Relaxed structures from a DFT study of S on Mo's site in free-standing monolayer MoS2 (2H) under 2% biaxial tension

They can include metastable forms and reference structures, such as a clean host or a free molecule. Learned potentials proposed many of the starting structures, and made any amorphous part.

A slab (Mo35S73, charge -2), relaxed in r2SCAN+rVV10:
108
Lattice="19.4144 0 0 -9.7072 16.8134 0 0 0 19" pbc="T T F"
S -0.025 1.977 7.941
S -8.008 15.801 7.939
S 7.961 15.803 7.944
S 16.189 1.838 7.983
S 3.249 1.875 7.965
S 6.483 1.874 7.966
S 9.715 1.869 7.968
S 12.949 1.862 7.973
S -1.621 4.725 7.954
S 1.627 4.713 7.964
S 4.865 4.677 7.965
S 8.101 4.676 7.968
S 11.336 4.672 7.97
S 14.574 4.672 7.974
S -3.234 7.489 7.963
S -0.001 7.494 7.962
S 3.235 7.481 7.966
S 6.476 7.478 7.968
S 9.715 7.48 7.97
S 12.95 7.475 7.97
S -4.838 10.268 7.963
S -1.617 10.276 7.964
S 1.606 10.272 7.963
S 4.834 10.265 7.964
S 8.087 10.281 7.973
S 11.334 10.283 7.973
S -6.428 13.047 7.954
S 6.427 13.048 7.972
S -3.219 13.066 7.962
S -0.009 13.068 7.963
S 3.202 13.058 7.964
S 9.687 13.096 7.981
S -4.814 15.865 7.964
S -1.611 15.874 7.966
S 1.6 15.867 7.965
S 4.806 15.853 7.972
Mo 6.49 0.002 9.502
S 0.703 0.405 9.503
Mo 4.869 2.812 9.501
Mo 8.099 2.806 9.502
Mo 11.33 2.802 9.503
Mo 14.574 2.795 9.503
Mo -1.652 2.887 9.502
Mo 1.614 2.872 9.5
Mo -3.226 5.638 9.503
Mo 0.003 5.642 9.502
Mo 3.248 5.62 9.502
Mo 6.48 5.61 9.502
Mo 9.717 5.609 9.503
Mo 12.953 5.606 9.503
Mo -4.844 8.412 9.503
Mo -1.617 8.417 9.503
Mo 1.612 8.415 9.503
Mo 4.85 8.405 9.503
Mo 8.092 8.41 9.503
Mo 11.333 8.412 9.503
Mo -6.438 11.2 9.503
Mo -3.227 11.204 9.503
Mo -0.007 11.206 9.503
Mo 3.212 11.196 9.504
Mo 6.439 11.189 9.503
Mo 9.708 11.22 9.503
Mo -8.037 13.937 9.502
Mo -4.822 13.995 9.502
Mo -1.615 14.002 9.503
Mo 1.595 13.997 9.504
Mo 4.803 13.982 9.504
Mo 8.037 13.987 9.503
Mo -6.415 16.774 9.5
Mo -0.004 16.811 9.503
Mo 3.202 16.794 9.504
Mo 6.427 16.774 9.502
S 16.19 1.838 11.023
S 3.249 1.875 11.036
S 6.482 1.875 11.037
S 9.714 1.869 11.037
S 12.949 1.862 11.034
S 1.627 4.712 11.039
S 4.865 4.676 11.037
S 8.1 4.676 11.037
S 11.336 4.672 11.036
S 14.575 4.671 11.033
S -3.233 7.489 11.044
S 0 7.493 11.044
S 3.235 7.48 11.039
S 6.476 7.477 11.037
S 9.714 7.479 11.036
S 12.95 7.475 11.037
S -4.838 10.268 11.044
S -1.617 10.276 11.043
S 1.605 10.272 11.044
S 4.834 10.265 11.043
S 8.087 10.281 11.034
S 11.334 10.284 11.033
S 6.427 13.049 11.035
S -3.219 13.067 11.043
S -0.009 13.068 11.044
S 3.202 13.057 11.044
S 9.687 13.096 11.024
S -4.815 15.866 11.039
S -1.612 15.875 11.039
S 1.599 15.867 11.043
S 4.807 15.854 11.035
S -0.023 1.974 11.059
S -1.619 4.724 11.051
S -6.428 13.049 11.051
S -8.01 15.803 11.061
S 7.964 15.804 11.06

A slab (Mo35S73, charge -2, net moment 2 μB), relaxed in r2SCAN+rVV10:
108
Lattice="19.4144 0 0 -9.7072 16.8134 0 0 0 19" pbc="T T F"
S -0.027 1.995 7.946
S -7.994 15.792 7.947
S 16.194 1.837 7.988
S 3.259 1.881 7.969
S 6.488 1.876 7.967
S 9.718 1.87 7.968
S 12.949 1.862 7.97
S -1.62 4.736 7.959
S 1.63 4.725 7.961
S 4.869 4.681 7.967
S 8.104 4.678 7.968
S 11.336 4.674 7.968
S 14.571 4.668 7.972
S -3.236 7.491 7.963
S 0.002 7.501 7.961
S 3.239 7.486 7.965
S 6.479 7.481 7.968
S 9.716 7.479 7.968
S 12.948 7.475 7.968
S -4.838 10.264 7.963
S -1.613 10.277 7.962
S 1.608 10.275 7.962
S 4.834 10.263 7.961
S 8.088 10.282 7.97
S 11.329 10.284 7.972
S -6.415 13.042 7.959
S 6.413 13.038 7.966
S -3.21 13.064 7.961
S -0.004 13.068 7.962
S 3.202 13.057 7.96
S 9.688 13.105 7.988
S 4.791 15.847 7.966
S 7.961 15.804 7.967
S -4.801 15.862 7.961
S -1.604 15.875 7.965
S 1.598 15.868 7.961
Mo 6.499 0 9.501
S 0.752 0.433 9.501
Mo 4.878 2.816 9.5
Mo 8.103 2.808 9.501
Mo 11.334 2.805 9.501
Mo 14.57 2.792 9.501
Mo -1.638 2.892 9.501
Mo 1.616 2.889 9.5
Mo -3.234 5.638 9.501
Mo 3.25 5.628 9.501
Mo 6.484 5.613 9.501
Mo 9.72 5.611 9.501
Mo 12.951 5.606 9.501
Mo 0.006 5.652 9.501
Mo -4.847 8.41 9.501
Mo -1.617 8.421 9.501
Mo 1.617 8.418 9.501
Mo 4.851 8.409 9.501
Mo 8.097 8.412 9.501
Mo 11.331 8.412 9.501
Mo -6.441 11.192 9.501
Mo -3.223 11.202 9.501
Mo -0.003 11.207 9.501
Mo 3.217 11.197 9.501
Mo 6.438 11.183 9.501
Mo 9.704 11.221 9.501
Mo -8.022 13.948 9.501
Mo -4.809 13.992 9.501
Mo -1.608 14.004 9.501
Mo 1.599 14 9.501
Mo 4.799 13.979 9.501
Mo 8.006 13.993 9.501
Mo 6.415 16.749 9.501
Mo -6.397 16.768 9.5
Mo 0.001 16.809 9.501
Mo 3.197 16.796 9.501
S 16.194 1.837 11.014
S 3.259 1.881 11.031
S 6.488 1.876 11.034
S 9.718 1.87 11.034
S 12.949 1.863 11.032
S -1.619 4.736 11.043
S 1.63 4.724 11.04
S 4.869 4.68 11.034
S 8.104 4.678 11.034
S 11.336 4.673 11.034
S 14.571 4.668 11.031
S -3.236 7.491 11.04
S 0.002 7.5 11.041
S 3.24 7.485 11.037
S 6.479 7.48 11.034
S 9.716 7.479 11.035
S 12.948 7.475 11.035
S -4.838 10.265 11.04
S -1.613 10.277 11.04
S 1.608 10.275 11.04
S 4.834 10.262 11.041
S 8.088 10.282 11.033
S 11.329 10.284 11.031
S -6.415 13.042 11.043
S 6.413 13.037 11.036
S -3.21 13.065 11.041
S -0.004 13.068 11.04
S 3.202 13.057 11.043
S 9.689 13.105 11.015
S 4.791 15.847 11.036
S 7.961 15.804 11.035
S -4.801 15.862 11.04
S -1.605 15.876 11.037
S 1.598 15.868 11.041
S -0.027 1.993 11.054
S -7.995 15.793 11.054

A slab (Mo35S73, charge +2, net moment 2 μB), relaxed in HSE06:
108
Lattice="19.28 0 0 -9.64 16.697 0 0 0 19" pbc="T T F"
S 6.352 12.919 7.949
S 4.725 15.736 7.949
S 16.067 1.845 7.988
S 3.277 1.892 7.955
S 6.462 1.872 7.966
S 9.649 1.864 7.966
S 12.844 1.863 7.97
S -0.018 1.986 7.978
S 8.054 4.649 7.966
S 11.253 4.645 7.968
S 14.456 4.645 7.969
S -1.61 4.709 7.961
S 1.64 4.681 7.961
S 4.852 4.659 7.966
S -3.217 7.436 7.966
S 0.006 7.438 7.966
S 3.222 7.428 7.964
S 6.439 7.423 7.966
S 9.649 7.422 7.968
S 12.857 7.422 7.967
S -4.81 10.194 7.966
S -1.607 10.204 7.966
S 1.598 10.199 7.965
S 4.802 10.178 7.964
S 8.034 10.189 7.97
S 11.251 10.195 7.969
S -6.37 12.951 7.96
S -3.197 12.984 7.967
S -0.008 12.982 7.965
S 3.179 12.966 7.967
S 9.631 12.986 7.987
S -7.933 15.694 7.982
S -4.765 15.777 7.96
S -1.595 15.773 7.965
S 1.577 15.766 7.964
S 7.937 15.712 8.134
Mo 3.309 0.014 9.498
Mo 6.457 0.01 9.499
Mo 9.635 0.007 9.499
S 0.734 0.415 9.499
Mo 4.868 2.81 9.498
Mo 8.056 2.796 9.498
Mo 11.248 2.79 9.499
Mo 14.454 2.789 9.499
Mo -1.608 2.886 9.499
Mo 1.664 2.856 9.498
Mo -3.221 5.591 9.499
Mo 0.017 5.592 9.499
Mo 3.237 5.586 9.498
Mo 6.45 5.577 9.498
Mo 9.652 5.572 9.499
Mo 12.857 5.572 9.499
Mo 4.823 8.339 9.499
Mo 8.04 8.344 9.499
Mo 11.254 8.347 9.499
Mo -4.819 8.35 9.499
Mo -1.607 8.356 9.499
Mo 1.611 8.352 9.499
Mo -6.41 11.114 9.499
Mo -3.208 11.128 9.499
Mo -0.005 11.129 9.499
Mo 3.197 11.114 9.499
Mo 6.401 11.091 9.5
Mo 9.641 11.119 9.499
Mo 7.917 13.798 9.501
Mo -7.95 13.856 9.499
Mo -4.79 13.917 9.499
Mo -1.601 13.917 9.499
Mo 1.584 13.909 9.499
Mo 4.774 13.887 9.5
Mo 6.27 16.65 9.5
Mo 3.168 16.694 9.499
S 7.931 15.71 10.874
S 16.067 1.846 11.011
S 3.277 1.893 11.041
S 6.462 1.872 11.031
S 9.649 1.864 11.032
S 12.844 1.863 11.028
S -0.018 1.985 11.019
S 8.054 4.649 11.031
S 11.253 4.645 11.03
S 14.456 4.645 11.03
S -1.609 4.709 11.037
S 1.64 4.681 11.036
S 4.852 4.659 11.03
S -3.217 7.436 11.032
S 0.006 7.438 11.031
S 3.222 7.428 11.033
S 6.439 7.422 11.031
S 9.649 7.421 11.03
S 12.857 7.422 11.032
S -4.81 10.194 11.032
S -1.607 10.204 11.032
S 1.598 10.199 11.033
S 4.801 10.178 11.034
S 8.034 10.188 11.029
S 11.251 10.195 11.03
S -6.37 12.952 11.038
S -3.197 12.984 11.031
S -0.008 12.981 11.033
S 3.178 12.966 11.032
S 9.632 12.985 11.012
S -7.935 15.696 11.015
S -4.765 15.777 11.037
S -1.595 15.773 11.033
S 1.576 15.766 11.034
S 6.351 12.918 11.051
S 4.724 15.736 11.051

A slab (Mo35S73, charge +2), relaxed in rev-vdW-DF2:
108
Lattice="19.4005 0 0 -9.7003 16.8013 0 0 0 19" pbc="T T F"
S 3.293 1.895 7.937
S 12.923 1.863 7.948
S 16.182 1.861 7.929
S -0.008 2.002 7.934
S -1.614 4.743 7.919
S 1.654 4.7 7.935
S 4.885 4.685 7.944
S 8.108 4.677 7.946
S 14.543 4.669 7.938
S -3.242 7.483 7.94
S 0.004 7.486 7.937
S 3.242 7.473 7.934
S 6.485 7.471 7.94
S 9.715 7.474 7.95
S 12.934 7.473 7.946
S 4.832 10.25 7.936
S -1.623 10.27 7.947
S 1.602 10.264 7.941
S 8.1 10.269 7.947
S 3.191 13.048 7.943
S 6.417 13.041 7.947
S 4.718 15.825 7.934
S 6.504 1.881 7.952
S 9.712 1.872 7.956
S 11.324 4.671 7.95
S -4.849 10.264 7.956
S 11.312 10.275 7.966
S -6.411 13.034 7.963
S -3.221 13.066 7.959
S -0.013 13.065 7.952
S 9.686 13.11 8.017
S -7.984 15.762 7.961
S 7.894 15.809 7.977
S -4.8 15.875 7.955
S -1.604 15.872 7.956
S 1.588 15.864 7.959
Mo 6.359 16.719 9.423
Mo 3.316 0.017 9.506
Mo 6.497 0.013 9.508
Mo 9.696 0.006 9.513
Mo 12.891 0.003 9.514
S 0.698 0.401 9.502
Mo 4.895 2.826 9.5
Mo 8.107 2.817 9.504
Mo 11.325 2.805 9.503
Mo 14.555 2.791 9.479
Mo -1.621 2.904 9.471
Mo 1.673 2.861 9.494
Mo -3.24 5.617 9.483
Mo 0.019 5.623 9.485
Mo 3.26 5.619 9.491
Mo 6.493 5.612 9.494
Mo 9.714 5.608 9.499
Mo 12.94 5.608 9.495
Mo -4.851 8.4 9.5
Mo -1.62 8.405 9.493
Mo 1.621 8.401 9.49
Mo 4.853 8.394 9.486
Mo 8.092 8.405 9.495
Mo 11.327 8.402 9.505
Mo -6.455 11.186 9.517
Mo -3.231 11.196 9.507
Mo -0.009 11.195 9.5
Mo 3.214 11.185 9.493
Mo 6.449 11.162 9.485
Mo 9.695 11.209 9.52
Mo -7.995 13.944 9.529
Mo -4.821 14.005 9.515
Mo -1.614 14.004 9.509
Mo 1.594 13.991 9.505
Mo 4.792 13.967 9.499
Mo 7.959 13.948 9.575
S 16.196 1.832 10.982
S -0.041 2.005 11.04
S -1.618 4.731 11.037
S 1.648 4.706 11.044
S 4.882 4.691 11.047
S 11.33 4.676 11.049
S 14.554 4.658 11.033
S -3.236 7.47 11.044
S 0.006 7.479 11.041
S 3.244 7.475 11.043
S 6.478 7.474 11.043
S 9.707 7.471 11.049
S 4.832 10.244 11.04
S 1.608 10.257 11.047
S 7.939 15.733 11.021
S 3.289 1.904 11.062
S 6.5 1.888 11.055
S 9.713 1.881 11.059
S 12.943 1.879 11.052
S 8.104 4.683 11.052
S 12.939 7.464 11.054
S -4.84 10.251 11.06
S -1.617 10.26 11.053
S 8.075 10.259 11.051
S 11.315 10.26 11.062
S -6.399 13.032 11.081
S 3.196 13.04 11.056
S 6.364 12.974 11.064
S -3.215 13.061 11.062
S -0.01 13.057 11.058
S 9.703 13.083 11.07
S -7.969 15.793 11.067
S 4.802 15.838 11.052
S -4.801 15.883 11.065
S -1.607 15.872 11.065
S 1.593 15.861 11.063

A slab (Mo35S73, charge +1, net moment 1 μB), relaxed in rev-vdW-DF2:
108
Lattice="19.4005 0 0 -9.7003 16.8013 0 0 0 19" pbc="T T F"
S 3.281 1.895 7.942
S 6.498 1.883 7.95
S 12.939 1.868 7.95
S -0.023 2.003 7.947
S -1.619 4.736 7.944
S 1.645 4.708 7.947
S 8.105 4.679 7.949
S -3.238 7.481 7.948
S 0.004 7.485 7.948
S 3.241 7.476 7.947
S 6.481 7.475 7.95
S 12.937 7.469 7.949
S -4.842 10.258 7.948
S -1.62 10.267 7.947
S 1.605 10.263 7.947
S 4.831 10.25 7.946
S 8.087 10.27 7.949
S -6.411 13.033 7.943
S 3.195 13.046 7.943
S 6.399 13.015 7.947
S -3.218 13.063 7.948
S -0.011 13.061 7.947
S 4.77 15.835 7.947
S 7.915 15.77 7.943
S -4.801 15.872 7.946
S -1.605 15.871 7.947
S 1.593 15.861 7.947
S 16.191 1.843 7.973
S 9.715 1.875 7.95
S 4.88 4.686 7.95
S 11.328 4.672 7.951
S 14.553 4.665 7.953
S 9.711 7.473 7.95
S 11.316 10.27 7.953
S 9.691 13.097 7.973
S -7.983 15.782 7.951
Mo 3.314 0.005 9.5
Mo 6.495 0.011 9.5
Mo 9.698 0.004 9.499
S 0.695 0.398 9.501
Mo 4.89 2.823 9.5
Mo 8.107 2.814 9.5
Mo 11.329 2.805 9.499
Mo 14.56 2.792 9.499
Mo -1.623 2.896 9.5
Mo 1.66 2.867 9.5
Mo -3.24 5.625 9.5
Mo 0.015 5.629 9.5
Mo 3.257 5.62 9.5
Mo 6.491 5.613 9.499
Mo 9.715 5.608 9.499
Mo 12.941 5.605 9.499
Mo -4.849 8.402 9.5
Mo -1.619 8.407 9.5
Mo 1.619 8.404 9.5
Mo 4.852 8.397 9.499
Mo 8.094 8.407 9.499
Mo 11.325 8.404 9.499
Mo -6.45 11.185 9.5
Mo -3.23 11.197 9.499
Mo -0.009 11.197 9.499
Mo 3.214 11.187 9.499
Mo 6.443 11.166 9.498
Mo 9.697 11.21 9.499
Mo -8.007 13.945 9.5
Mo -4.82 14.001 9.5
Mo -1.613 14.002 9.499
Mo 1.595 13.991 9.499
Mo 4.792 13.967 9.499
Mo 7.978 13.979 9.5
Mo 6.397 16.719 9.497
Mo 3.193 16.798 9.5
S 16.191 1.842 11.024
S 6.498 1.883 11.049
S 9.715 1.875 11.049
S 12.939 1.868 11.049
S 4.88 4.687 11.05
S 11.328 4.672 11.048
S 14.553 4.664 11.046
S 6.481 7.476 11.048
S 9.711 7.473 11.048
S 8.086 10.27 11.048
S 11.316 10.27 11.046
S 9.69 13.096 11.026
S -7.984 15.783 11.05
S 3.281 1.895 11.058
S -0.025 2.003 11.054
S -1.619 4.735 11.056
S 1.645 4.708 11.054
S 8.105 4.679 11.05
S -3.238 7.481 11.052
S 0.004 7.485 11.052
S 3.241 7.477 11.052
S 12.937 7.469 11.05
S -4.842 10.258 11.052
S -1.619 10.267 11.052
S 1.605 10.263 11.051
S 4.832 10.251 11.051
S -6.411 13.033 11.056
S 3.195 13.046 11.055
S 6.398 13.014 11.05
S -3.217 13.063 11.051
S -0.01 13.061 11.051
S 4.772 15.835 11.051
S 7.917 15.768 11.053
S -4.801 15.872 11.054
S -1.605 15.871 11.052
S 1.593 15.86 11.052

A slab (Mo35S73), relaxed in rev-vdW-DF2:
108
Lattice="19.4005 0 0 -9.7003 16.8013 0 0 0 19" pbc="T T F"
S 1.636 4.718 7.944
S -3.237 7.485 7.947
S 0.003 7.49 7.948
S 3.239 7.479 7.949
S -4.836 10.256 7.947
S -1.616 10.268 7.949
S 1.608 10.266 7.948
S 4.832 10.254 7.947
S 3.202 13.05 7.946
S -3.213 13.059 7.948
S -0.006 13.061 7.948
S -4.797 15.859 7.944
S -1.604 15.867 7.949
S 1.597 15.859 7.947
S 16.178 1.846 7.97
S 3.266 1.886 7.951
S 6.49 1.878 7.952
S 9.712 1.872 7.952
S 12.936 1.866 7.953
S -0.03 2.005 7.951
S -1.626 4.733 7.95
S 4.871 4.681 7.952
S 8.099 4.676 7.952
S 11.325 4.671 7.952
S 14.553 4.669 7.955
S 6.477 7.475 7.952
S 9.708 7.472 7.952
S 12.936 7.469 7.952
S 8.084 10.27 7.953
S 11.32 10.269 7.955
S -6.414 13.027 7.95
S 6.41 13.024 7.95
S 9.687 13.087 7.97
S -7.979 15.772 7.952
S 4.784 15.84 7.95
S 7.954 15.792 7.963
Mo 6.493 0.005 9.5
Mo 9.699 0.001 9.5
S 0.725 0.417 9.5
Mo 4.881 2.818 9.5
Mo 8.101 2.809 9.5
Mo 11.325 2.805 9.5
Mo 14.556 2.796 9.5
Mo -1.638 2.882 9.5
Mo 1.636 2.885 9.5
Mo -3.242 5.635 9.5
Mo 0.01 5.638 9.5
Mo 3.25 5.621 9.5
Mo 6.483 5.611 9.5
Mo 9.711 5.607 9.5
Mo 12.938 5.603 9.5
Mo -4.846 8.403 9.5
Mo -1.618 8.41 9.5
Mo 1.618 8.409 9.5
Mo 4.85 8.399 9.5
Mo 8.092 8.405 9.5
Mo 11.322 8.403 9.5
Mo -6.441 11.176 9.5
Mo -3.226 11.196 9.5
Mo -0.005 11.198 9.5
Mo 3.216 11.19 9.5
Mo 6.44 11.172 9.5
Mo 9.699 11.208 9.5
Mo -8.024 13.941 9.5
Mo -4.813 13.992 9.5
Mo -1.609 13.998 9.5
Mo 1.599 13.992 9.5
Mo 4.801 13.973 9.5
Mo 8.003 13.987 9.5
Mo 6.415 16.739 9.5
Mo -6.384 16.776 9.5
Mo 3.195 16.793 9.5
S 16.178 1.846 11.03
S 3.266 1.886 11.048
S 6.49 1.878 11.048
S 9.712 1.872 11.048
S 12.937 1.866 11.046
S -0.03 2.005 11.048
S -1.626 4.733 11.05
S 4.871 4.681 11.048
S 8.099 4.676 11.048
S 11.325 4.671 11.048
S 14.553 4.669 11.045
S 6.477 7.475 11.048
S 9.708 7.472 11.048
S 12.936 7.468 11.048
S 8.084 10.27 11.046
S 11.32 10.269 11.045
S -6.414 13.027 11.05
S 6.41 13.025 11.049
S 9.687 13.087 11.03
S -7.979 15.772 11.048
S 4.784 15.84 11.049
S 7.954 15.793 11.035
S 1.636 4.718 11.056
S -3.236 7.485 11.053
S 0.003 7.49 11.052
S 3.239 7.479 11.05
S -4.836 10.256 11.053
S -1.616 10.268 11.051
S 1.608 10.266 11.052
S 4.832 10.254 11.052
S 3.202 13.05 11.054
S -3.213 13.059 11.052
S -0.005 13.061 11.052
S -4.797 15.859 11.056
S -1.604 15.867 11.051
S 1.597 15.859 11.052

A slab (Mo35S73, charge -1, net moment 1 μB), relaxed in rev-vdW-DF2:
108
Lattice="19.4005 0 0 -9.7003 16.8013 0 0 0 19" pbc="T T F"
S -0.028 1.992 7.935
S -1.621 4.729 7.944
S 1.629 4.715 7.948
S -3.233 7.485 7.948
S 0.002 7.491 7.948
S -4.835 10.259 7.948
S -1.614 10.269 7.949
S 1.608 10.267 7.948
S 4.833 10.258 7.948
S -6.416 13.033 7.944
S -3.212 13.058 7.948
S -0.005 13.06 7.948
S 3.205 13.051 7.947
S -7.99 15.78 7.935
S -4.803 15.855 7.948
S 1.6 15.858 7.948
S 16.178 1.842 7.971
S 3.253 1.878 7.954
S 6.483 1.874 7.952
S 9.71 1.87 7.953
S 12.939 1.864 7.956
S 4.864 4.677 7.953
S 8.096 4.674 7.953
S 11.327 4.67 7.954
S 14.559 4.669 7.957
S 3.236 7.478 7.95
S 6.474 7.474 7.953
S 9.708 7.474 7.954
S 12.939 7.47 7.954
S 8.083 10.273 7.956
S 11.323 10.274 7.957
S 6.419 13.034 7.954
S 9.684 13.088 7.97
S 4.797 15.843 7.953
S 7.962 15.797 7.951
S -1.606 15.865 7.95
Mo 6.49 0.002 9.5
Mo 9.699 -0.001 9.5
S 0.709 0.408 9.501
Mo 4.871 2.812 9.499
Mo 8.096 2.806 9.499
Mo 11.324 2.803 9.5
Mo 14.558 2.796 9.5
Mo -1.643 2.885 9.501
Mo 1.622 2.878 9.5
Mo -3.233 5.635 9.5
Mo 0.006 5.64 9.5
Mo 3.247 5.62 9.5
Mo 6.478 5.608 9.5
Mo 9.711 5.606 9.5
Mo 12.942 5.604 9.5
Mo -4.842 8.405 9.5
Mo -1.616 8.412 9.5
Mo 1.616 8.41 9.5
Mo 4.848 8.4 9.5
Mo 8.09 8.406 9.5
Mo 11.324 8.406 9.5
Mo -6.437 11.184 9.501
Mo -3.223 11.196 9.5
Mo -0.004 11.199 9.5
Mo 3.215 11.191 9.5
Mo 6.438 11.177 9.5
Mo 9.701 11.209 9.501
Mo -8.024 13.934 9.501
Mo -4.813 13.987 9.5
Mo -1.609 13.996 9.5
Mo 1.599 13.991 9.5
Mo 4.804 13.975 9.501
Mo 8.018 13.985 9.502
Mo -6.398 16.767 9.5
Mo 3.199 16.789 9.5
Mo 6.42 16.751 9.501
S 16.177 1.843 11.031
S 3.253 1.878 11.045
S 6.483 1.875 11.046
S 9.71 1.87 11.046
S 12.939 1.864 11.045
S 4.865 4.677 11.046
S 8.096 4.674 11.046
S 11.327 4.67 11.046
S 14.559 4.669 11.044
S 3.236 7.478 11.049
S 6.474 7.474 11.046
S 9.708 7.474 11.046
S 12.939 7.47 11.047
S 8.083 10.273 11.045
S 11.323 10.273 11.044
S 6.418 13.034 11.048
S 9.685 13.087 11.032
S 4.796 15.843 11.048
S -1.606 15.865 11.049
S -0.028 1.991 11.065
S -1.621 4.729 11.057
S 1.629 4.714 11.052
S -3.233 7.485 11.053
S 0.002 7.491 11.053
S -4.834 10.259 11.053
S -1.614 10.269 11.052
S 1.608 10.267 11.052
S 4.833 10.257 11.052
S -6.416 13.033 11.057
S -3.212 13.058 11.052
S -0.005 13.061 11.052
S 3.204 13.051 11.053
S -7.991 15.781 11.065
S 7.961 15.797 11.053
S -4.803 15.855 11.052
S 1.599 15.858 11.052
